Relaxed structures: P63/mmc Ti3Al(10-10) on F-43m ZnTe(110)

4 cells of Ti3Al(10-10) on 4 of ZnTe(110), with [1-213] along [1-1-2]; the film is strained by +2.4% and −3.6% in the plane and +1.1% along its normal. The learned potential PET-MAD placed the film on the substrate, for up to three pairs of terminations. DFT then relaxed up to 6 Å on each side of the interface, with the rest of the substrate held and the rest of the film rigid, and the same atoms of each slab alone.

The strained slab of P63/mmc Ti3Al(10-10) alone (24 Al and 72 Ti atoms), relaxed in r2SCAN+rVV10:
96
Lattice="4.303 6.0853 0 -12.909 6.0853 0 0 0 26.88" pbc="T T F"
Ti -5.511 3.302 6.701
Ti -0.132 4.822 6.701
Ti -11.965 6.345 6.701
Ti -6.586 7.867 6.701
Al -2.822 4.063 6.81
Al 2.557 5.584 6.811
Al -9.276 7.106 6.811
Al -3.897 8.628 6.81
Ti -0.917 2.117 7.632
Ti 1.727 2.967 7.632
Ti -7.37 5.161 7.633
Ti -4.726 6.011 7.631
Ti -1.992 6.681 7.632
Ti 0.651 7.531 7.632
Ti -8.446 9.725 7.633
Ti -5.802 10.574 7.631
Ti -4.189 3.72 9.266
Ti -1.456 4.409 9.266
Ti 1.19 5.242 9.267
Ti 3.923 5.93 9.266
Ti -10.643 6.763 9.267
Ti -7.911 7.451 9.266
Ti -5.264 8.284 9.266
Ti -2.532 8.973 9.266
Al -2.285 1.782 10.08
Al -8.739 4.825 10.08
Al -3.361 6.346 10.08
Al -9.815 9.389 10.08
Ti 0.404 2.543 10.199
Ti -6.051 5.585 10.199
Ti -0.672 7.107 10.199
Ti -7.127 10.149 10.199
Ti -2.82 4.065 11.688
Ti 2.558 5.587 11.688
Ti -9.275 7.108 11.688
Ti -3.896 8.629 11.688
Al -5.51 3.304 11.762
Al -0.131 4.826 11.762
Al -11.964 6.347 11.762
Al -6.585 7.868 11.762
Ti -0.931 2.186 12.617
Ti 1.738 2.898 12.613
Ti -7.386 5.229 12.617
Ti -4.717 5.941 12.613
Ti -2.007 6.75 12.617
Ti 0.662 7.462 12.613
Ti -8.462 9.793 12.617
Ti -5.793 10.505 12.613
Ti -4.178 3.662 14.27
Ti -1.464 4.468 14.27
Ti 1.201 5.183 14.27
Ti 3.914 5.989 14.27
Ti -10.632 6.705 14.27
Ti -7.919 7.51 14.27
Ti -5.253 8.226 14.27
Ti -2.54 9.032 14.27
Al 0.405 2.541 15.121
Al -6.049 5.584 15.121
Al -0.671 7.105 15.121
Al -7.125 10.148 15.121
Ti -2.284 1.783 15.197
Ti -8.739 4.825 15.197
Ti -3.36 6.347 15.197
Ti -9.815 9.389 15.197
Ti -5.51 3.304 16.702
Ti -0.131 4.826 16.702
Ti -11.964 6.347 16.702
Ti -6.585 7.869 16.702
Al -2.822 4.066 16.772
Al 2.557 5.587 16.772
Al -9.276 7.108 16.772
Al -3.898 8.63 16.772
Ti -0.923 2.14 17.64
Ti 1.73 2.946 17.648
Ti -7.378 5.183 17.64
Ti -4.724 5.988 17.648
Ti -1.999 6.704 17.64
Ti 0.654 7.51 17.648
Ti -8.453 9.747 17.64
Ti -5.8 10.552 17.648
Ti -4.152 3.724 19.246
Ti -1.471 4.414 19.239
Ti 1.227 5.246 19.246
Ti 3.908 5.935 19.239
Ti -10.607 6.767 19.246
Ti -7.926 7.456 19.239
Ti -5.228 8.288 19.246
Ti -2.547 8.978 19.239
Al -2.281 1.785 20.075
Al -8.735 4.828 20.075
Al -3.356 6.349 20.075
Al -9.811 9.392 20.075
Ti 0.409 2.543 20.175
Ti -6.046 5.585 20.175
Ti -0.667 7.107 20.175
Ti -7.121 10.149 20.175

The interface (24 Al, 36 Te, 72 Ti and 36 Zn atoms), relaxed in r2SCAN+rVV10:
168
Lattice="4.303 6.0853 0 -12.909 6.0853 0 0 0 46.08" pbc="T T F"
Te -6.458 4.4 6.778
Te -2.155 4.4 6.778
Te 2.148 4.4 6.778
Te -6.458 10.485 6.778
Zn -8.611 5.62 7.506
Zn -4.308 5.62 7.506
Zn -0.005 5.62 7.506
Zn -8.611 11.705 7.506
Zn -6.456 3.059 9.039
Zn -2.153 3.059 9.039
Zn 2.15 3.059 9.039
Zn -6.456 9.144 9.039
Te -0.003 1.528 9.144
Te -8.609 7.613 9.144
Te -4.306 7.614 9.144
Te -0.003 7.614 9.144
Te -6.454 4.547 11.247
Te -2.151 4.547 11.247
Te 2.152 4.547 11.247
Te -6.454 10.633 11.247
Zn -8.605 6.075 11.29
Zn -4.302 6.075 11.29
Zn 0.001 6.075 11.29
Zn -8.605 12.16 11.29
Te 0 1.521 13.413
Zn -6.454 3.043 13.413
Zn -2.151 3.043 13.413
Zn 2.152 3.043 13.413
Te -8.606 7.607 13.413
Te -4.303 7.607 13.413
Te 0 7.607 13.413
Zn -6.455 9.128 13.413
Zn 0 0 15.565
Te -6.455 4.564 15.565
Te -2.152 4.564 15.565
Te 2.151 4.564 15.565
Zn -8.606 6.085 15.565
Zn -4.303 6.085 15.565
Zn 0 6.085 15.565
Te -6.455 10.649 15.565
Te 0 1.521 17.716
Zn -6.454 3.043 17.716
Zn -2.151 3.043 17.716
Zn 2.152 3.043 17.716
Te -8.606 7.607 17.716
Te -4.303 7.607 17.716
Te 0 7.607 17.716
Zn -6.455 9.128 17.716
Te -6.451 4.678 19.74
Te -2.17 4.567 19.796
Zn 0.029 5.965 19.786
Te -6.449 10.71 19.846
Te 2.173 4.46 19.944
Zn 4.274 6.085 19.908
Zn -8.613 6.173 19.933
Zn -4.291 6.161 19.934
Zn -2.033 9.047 21.649
Zn -2.057 2.863 21.77
Te 0.037 7.528 21.891
Te -4.279 7.784 22.043
Zn -10.791 8.845 21.987
Zn -6.498 9.242 21.999
Te -0.02 1.278 22.243
Te -8.505 7.542 22.204
Te -5.874 4.588 23.704
Te -2.177 4.753 23.659
Te -6.447 10.821 24.309
Te 1.868 3.858 24.544
Zn -1.997 2.211 24.601
Zn -7.921 6 24.598
Zn -4.819 7.006 24.551
Zn -0.288 7.403 24.56
Ti 0.099 0.629 25.586
Ti -3.769 4.309 25.953
Ti -0.844 5.043 26.028
Ti -10.126 7.261 25.956
Ti -7.366 8.353 25.99
Ti -6.396 3.623 26.146
Ti 1.711 6.085 26.093
Ti -4.829 9.207 26.13
Al -2.888 7.033 26.731
Al -9.328 10.127 26.856
Al -1.742 2.505 27.037
Ti 0.894 3.119 27.028
Ti -5.558 6.293 26.954
Al -8.248 5.553 27.062
Ti -0.235 7.807 27.056
Ti -6.78 10.861 27.133
Ti -2.332 4.816 28.352
Ti 3.179 6.304 28.355
Ti -8.794 7.892 28.362
Al -4.992 4.018 28.542
Al 0.41 5.509 28.514
Al -11.445 7.059 28.547
Al -6.088 8.567 28.544
Ti -3.379 9.292 28.465
Ti -3.106 2.05 29.401
Ti 2.251 3.611 29.407
Ti -9.585 5.138 29.419
Ti -6.878 5.95 29.406
Ti -4.221 6.639 29.406
Ti -1.494 7.442 29.424
Ti -0.407 2.928 29.451
Ti -7.941 10.483 29.496
Ti 0.139 0.608 31.052
Ti -6.315 3.651 31.052
Ti -3.65 4.366 31.052
Ti -0.936 5.172 31.052
Ti 1.729 5.888 31.052
Ti -10.104 7.409 31.052
Ti -7.391 8.215 31.052
Ti -4.726 8.93 31.052
Al 0.933 3.246 31.904
Al -5.521 6.288 31.904
Al -0.143 7.81 31.904
Al -6.597 10.852 31.904
Ti -1.756 2.487 31.98
Ti -8.211 5.53 31.98
Ti -2.832 7.051 31.98
Ti -9.287 10.094 31.98
Ti -4.982 4.009 33.495
Ti 0.397 5.53 33.495
Ti -11.436 7.052 33.495
Ti -6.058 8.573 33.495
Al -2.292 4.769 33.57
Al 3.087 6.291 33.57
Al -8.747 7.812 33.57
Al -3.368 9.333 33.57
Ti -3.093 2.13 34.425
Ti -0.424 2.842 34.421
Ti 2.286 3.651 34.425
Ti -9.547 5.173 34.425
Ti -6.878 5.885 34.421
Ti -4.169 6.694 34.425
Ti -1.5 7.406 34.421
Ti -7.954 10.449 34.421
Ti 0.124 0.568 36.069
Ti -6.331 3.611 36.069
Ti -3.629 4.409 36.068
Ti -0.952 5.132 36.069
Ti 1.75 5.931 36.068
Ti -10.084 7.452 36.068
Ti -7.407 8.175 36.069
Ti -4.705 8.973 36.068
Al -1.755 2.487 36.893
Al -8.209 5.53 36.893
Al -2.83 7.051 36.893
Al -9.285 10.094 36.893
Ti 0.935 3.249 37.039
Ti -5.519 6.292 37.039
Ti -0.14 7.813 37.039
Ti -6.595 10.856 37.039
Ti -2.288 4.765 38.446
Ti 3.09 6.286 38.446
Ti -8.743 7.808 38.446
Ti -3.364 9.329 38.446
Al -4.978 4.007 38.627
Al 0.401 5.528 38.627
Al -11.433 7.05 38.627
Al -6.054 8.571 38.627
Ti -3.004 2.129 39.335
Ti -0.501 2.841 39.333
Ti 2.375 3.651 39.335
Ti -9.458 5.172 39.335
Ti -6.955 5.884 39.333
Ti -4.079 6.693 39.335
Ti -1.576 7.405 39.333
Ti -8.031 10.448 39.333

The strained slab of P63/mmc Ti3Al(10-10) alone (24 Al and 72 Ti atoms), relaxed in r2SCAN+rVV10:
96
Lattice="4.303 6.0853 0 -12.909 6.0853 0 0 0 26.88" pbc="T T F"
Ti 0.215 0.596 6.855
Ti -6.239 3.638 6.855
Ti -3.727 4.333 6.855
Ti -0.861 5.16 6.855
Ti 1.652 5.854 6.855
Ti -10.182 7.375 6.855
Ti -7.315 8.202 6.855
Ti -4.803 8.897 6.855
Al -1.756 2.464 7.516
Al -8.21 5.506 7.516
Al -2.831 7.028 7.516
Al -9.286 10.07 7.516
Ti 0.933 3.225 7.738
Ti -5.521 6.267 7.738
Ti -0.142 7.789 7.738
Ti -6.597 10.831 7.738
Ti -2.294 4.746 9.122
Ti 3.084 6.267 9.122
Ti -8.749 7.789 9.122
Ti -3.37 9.31 9.122
Al -4.983 3.985 9.278
Al 0.395 5.506 9.278
Al -11.438 7.027 9.278
Al -6.059 8.549 9.278
Ti -3.115 2.065 10.099
Ti -0.398 2.861 10.098
Ti 2.263 3.586 10.099
Ti -9.57 5.108 10.099
Ti -6.852 5.904 10.098
Ti -4.191 6.629 10.099
Ti -1.474 7.425 10.098
Ti -7.928 10.468 10.098
Ti 0.139 0.585 11.754
Ti -6.316 3.627 11.754
Ti -3.65 4.343 11.754
Ti -0.937 5.148 11.754
Ti 1.728 5.864 11.754
Ti -10.105 7.385 11.754
Ti -7.391 8.191 11.754
Ti -4.726 8.907 11.754
Al 0.932 3.222 12.606
Al -5.522 6.265 12.606
Al -0.143 7.786 12.606
Al -6.598 10.829 12.606
Ti -1.757 2.464 12.682
Ti -8.212 5.506 12.682
Ti -2.833 7.028 12.682
Ti -9.287 10.07 12.682
Ti -4.982 3.985 14.197
Ti 0.396 5.507 14.197
Ti -11.437 7.028 14.197
Ti -6.058 8.549 14.197
Al -2.293 4.746 14.272
Al 3.086 6.267 14.272
Al -8.747 7.788 14.272
Al -3.369 9.31 14.272
Ti -3.094 2.106 15.127
Ti -0.425 2.818 15.123
Ti 2.285 3.627 15.127
Ti -9.548 5.149 15.127
Ti -6.879 5.861 15.123
Ti -4.169 6.67 15.127
Ti -1.5 7.382 15.123
Ti -7.955 10.425 15.123
Ti 0.123 0.544 16.771
Ti -6.332 3.587 16.771
Ti -3.63 4.386 16.77
Ti -0.953 5.108 16.771
Ti 1.749 5.907 16.77
Ti -10.084 7.428 16.77
Ti -7.407 8.151 16.771
Ti -4.705 8.95 16.77
Al -1.755 2.464 17.595
Al -8.21 5.506 17.595
Al -2.831 7.028 17.595
Al -9.285 10.07 17.595
Ti 0.935 3.226 17.741
Ti -5.52 6.268 17.741
Ti -0.141 7.79 17.741
Ti -6.595 10.832 17.741
Ti -2.289 4.741 19.148
Ti 3.09 6.263 19.148
Ti -8.744 7.784 19.148
Ti -3.365 9.305 19.148
Al -4.979 3.983 19.329
Al 0.4 5.505 19.329
Al -11.433 7.026 19.329
Al -6.055 8.547 19.329
Ti -3.004 2.105 20.037
Ti -0.501 2.818 20.035
Ti 2.375 3.627 20.037
Ti -9.459 5.148 20.037
Ti -6.956 5.861 20.035
Ti -4.08 6.669 20.037
Ti -1.577 7.382 20.035
Ti -8.032 10.425 20.035
